Relaxed crystal structures

MnNi3 (Pm-3m), relaxed in r2SCAN:
{"group": "Pm-3m", "cell": {"a": 3.548}, "sites": [["Mn", "1a", 0, 0, 0], ["Ni", "3c", 0, 0.5, 0.5]]}

FeNi3 (Pm-3m), relaxed in r2SCAN:
{"group": "Pm-3m", "cell": {"a": 3.512}, "sites": [["Fe", "1a", 0, 0, 0], ["Ni", "3c", 0, 0.5, 0.5]]}

CoNi3 (Pm-3m), relaxed in r2SCAN:
{"group": "Pm-3m", "cell": {"a": 3.482}, "sites": [["Co", "1a", 0, 0, 0], ["Ni", "3c", 0, 0.5, 0.5]]}

Fe3Zn (Pm-3m), relaxed in r2SCAN:
{"group": "Pm-3m", "cell": {"a": 3.643}, "sites": [["Zn", "1a", 0, 0, 0], ["Fe", "3c", 0, 0.5, 0.5]]}

Co3Pt (Pm-3m), relaxed in r2SCAN:
{"group": "Pm-3m", "cell": {"a": 3.655}, "sites": [["Pt", "1a", 0, 0, 0], ["Co", "3c", 0, 0.5, 0.5]]}

Ni3Pt (Pm-3m), relaxed in r2SCAN:
{"group": "Pm-3m", "cell": {"a": 3.622}, "sites": [["Pt", "1a", 0, 0, 0], ["Ni", "3c", 0, 0.5, 0.5]]}

CoPd3 (Pm-3m), relaxed in r2SCAN:
{"group": "Pm-3m", "cell": {"a": 3.849}, "sites": [["Co", "1a", 0, 0, 0], ["Pd", "3c", 0, 0.5, 0.5]]}
